Relaxed surfaces of Mn2SnN3 (Cmc21)

Miller indices refer to the conventional cell with roughly a = 10.0 Å, b = 5.8 Å, c = 5.4 Å. A slab's termination, or an adsorbate's site, needn't be the most stable one. Unless it was free, the lattice is the bulk crystal's, which may come from another functional.

A (110) slab (24 Mn, 36 N and 12 Sn atoms), relaxed in r2SCAN with the first 24 atoms held:
72
Lattice="5.8647 0 0 -0.2519 10.652 0 0 0 27.6507" pbc="T T F"
Mn 0.543 0.232 12.146
Mn 0.417 5.558 12.146
N 0.549 2.18 12.179
Sn 2.501 2.862 12.186
N 2.449 4.946 12.191
N 0.423 7.506 12.179
Sn 2.375 8.188 12.186
N 2.323 10.272 12.191
Mn 5.427 3.018 13.749
Mn 5.301 8.344 13.749
N 5.438 5.002 13.818
N 5.312 10.328 13.818
Mn 3.648 0.306 13.89
N 3.546 2.251 13.862
Mn 3.522 5.632 13.89
N 3.42 7.577 13.862
N 0.681 2.49 15.443
N 0.555 7.816 15.443
Sn 0.725 0.411 15.452
Mn 2.689 3.092 15.505
N 2.553 5.072 15.492
Sn 0.599 5.737 15.452
Mn 2.563 8.418 15.505
N 2.427 10.398 15.492
Sn 5.11 2.473 6.879
Sn 4.984 7.799 6.879
N 3.235 1.56 7.466
N 3.109 6.886 7.466
N 4.644 4.467 7.809
N 4.518 9.793 7.809
Mn 3.071 5.246 7.938
Mn 2.945 10.572 7.938
N 1.557 4.352 8.205
N 1.431 9.678 8.205
N 0.261 1.685 8.767
Mn 2.108 2.509 8.757
Mn 0.113 5.238 8.797
N 0.135 7.011 8.767
Mn 1.981 7.835 8.757
Mn -0.013 10.564 8.797
Sn 3.54 0.196 10.425
Mn 5.48 2.779 10.437
Sn 3.414 5.522 10.425
Mn 5.354 8.105 10.437
N 3.444 2.297 10.454
N 5.455 4.819 10.491
N 3.318 7.623 10.454
N 5.329 10.145 10.491
N 3.579 2.33 17.087
N 3.453 7.656 17.087
Sn 5.551 3.034 17.21
N 5.55 5.136 17.198
Sn 5.425 8.36 17.21
N 5.424 10.462 17.198
Mn 3.618 0.286 17.277
Mn 3.492 5.612 17.277
Mn 2.877 2.645 18.813
Mn 2.751 7.971 18.813
Mn 1.081 0.041 18.886
N 2.775 4.534 18.853
Mn 0.956 5.368 18.886
N 2.649 9.86 18.853
N 1.435 1.813 19.696
N 4.308 1.845 19.716
Mn -0.038 2.692 19.714
N 1.309 7.139 19.696
N 4.182 7.171 19.716
Mn -0.164 8.018 19.714
N 5.724 4.314 20.093
N 5.598 9.64 20.093
Sn 3.753 5.225 20.685
Sn 3.627 10.551 20.685

A (001) slab (8 Mn, 12 N and 4 Sn atoms, net moment 0.1 μB), relaxed in r2SCAN with the first 12 atoms held:
24
Lattice="5.7475 0 0 2.8738 5.1123 0 0 0 23.0169" pbc="T T F"
N 1.223 0 9.903
N 4.052 1.709 9.89
N 6.925 3.403 9.89
Mn 2.202 1.781 10.516
Mn 5.076 3.331 10.516
Sn 4.999 0 10.556
N 2.3 1.719 12.461
N 5.173 3.394 12.461
N 5.089 0 12.633
Sn 1.374 0 13.142
Mn 4.181 1.794 13.232
Mn 7.055 3.319 13.232
N 5.73 2.347 7.647
N 2.853 2.759 7.647
Sn 0.972 0.006 7.67
N 7.234 5.111 7.684
Mn 4.167 1.714 8.045
Mn 7.041 3.396 8.046
N 1.37 0.002 15.231
N 4.205 1.655 15.165
N 7.095 3.451 15.17
Mn 2.281 1.767 15.57
Mn 5.16 3.343 15.58
Sn 5.156 0.002 16.188
